Relaxed crystal structures

PbEuCl4 (P4/mmm), relaxed in r2SCAN:
{"group": "P4/mmm", "cell": {"a": 4.927, "c": 6.981}, "sites": [["Pb", "1a", 0, 0, 0], ["Eu", "1d", 0.5, 0.5, 0.5], ["Cl", "4i", 0, 0.5, 0.2524]]}

EuCl2 (Pnma), relaxed in r2SCAN:
{"group": "Pnma", "cell": {"a": 7.503, "b": 4.496, "c": 8.96}, "sites": [["Eu", "4c", 0.2479, 0.25, 0.114], ["Cl", "4c", 0.1426, 0.25, 0.4267], ["Cl", "4c", 0.022, 0.25, 0.8355]]}

EuCl2 (Fm-3m), relaxed in r2SCAN:
{"group": "Fm-3m", "cell": {"a": 6.945}, "sites": [["Eu", "4a", 0, 0, 0], ["Cl", "8c", 0.25, 0.25, 0.25]]}

EuBrCl (Pnma), relaxed in r2SCAN:
{"group": "Pnma", "cell": {"a": 7.826, "b": 4.534, "c": 9.089}, "sites": [["Eu", "4c", 0.2676, 0.25, 0.1249], ["Cl", "4c", 0.1438, 0.25, 0.4335], ["Br", "4c", 0.0277, 0.25, 0.832]]}

CaEu2Cl6 (P-3), relaxed in r2SCAN:
{"group": "P-3", "cell": {"a": 7.441, "c": 4.672}, "sites": [["Ca", "1a", 0, 0, 0], ["Eu", "2d", "1/3", "2/3", 0.2489], ["Cl", "6g", 0.3738, 0.2905, 0.2483]]}

SrEu2Cl6 (P-3), relaxed in r2SCAN:
{"group": "P-3", "cell": {"a": 7.667, "c": 4.568}, "sites": [["Sr", "1a", 0, 0, 0], ["Eu", "2d", "1/3", "2/3", 0.2477], ["Cl", "6g", 0.383, 0.3003, 0.2521]]}

Eu2MgCl6 (P-3), relaxed in r2SCAN:
{"group": "P-3", "cell": {"a": 7.039, "c": 4.928}, "sites": [["Mg", "1a", 0, 0, 0], ["Eu", "2d", "1/3", "2/3", 0.2447], ["Cl", "6g", 0.3559, 0.2663, 0.2436]]}

EuBeCl4 (I41/a), relaxed in r2SCAN:
{"group": "I4_1/a", "origin": 2, "cell": {"a": 6.186, "c": 14.331}, "sites": [["Be", "4a", 0, 0.25, 0.125], ["Eu", "4b", 0, 0.25, 0.625], ["Cl", "16f", 0.1358, 0.0051, 0.201]]}

EuBeCl4 (I41/amd), relaxed in r2SCAN:
{"group": "I4_1/amd", "origin": 2, "cell": {"a": 9.003, "c": 7.515}, "sites": [["Eu", "4a", 0, 0.75, 0.125], ["Be", "4b", 0, 0.25, 0.375], ["Cl", "16h", 0, 0.0718, 0.2095]]}
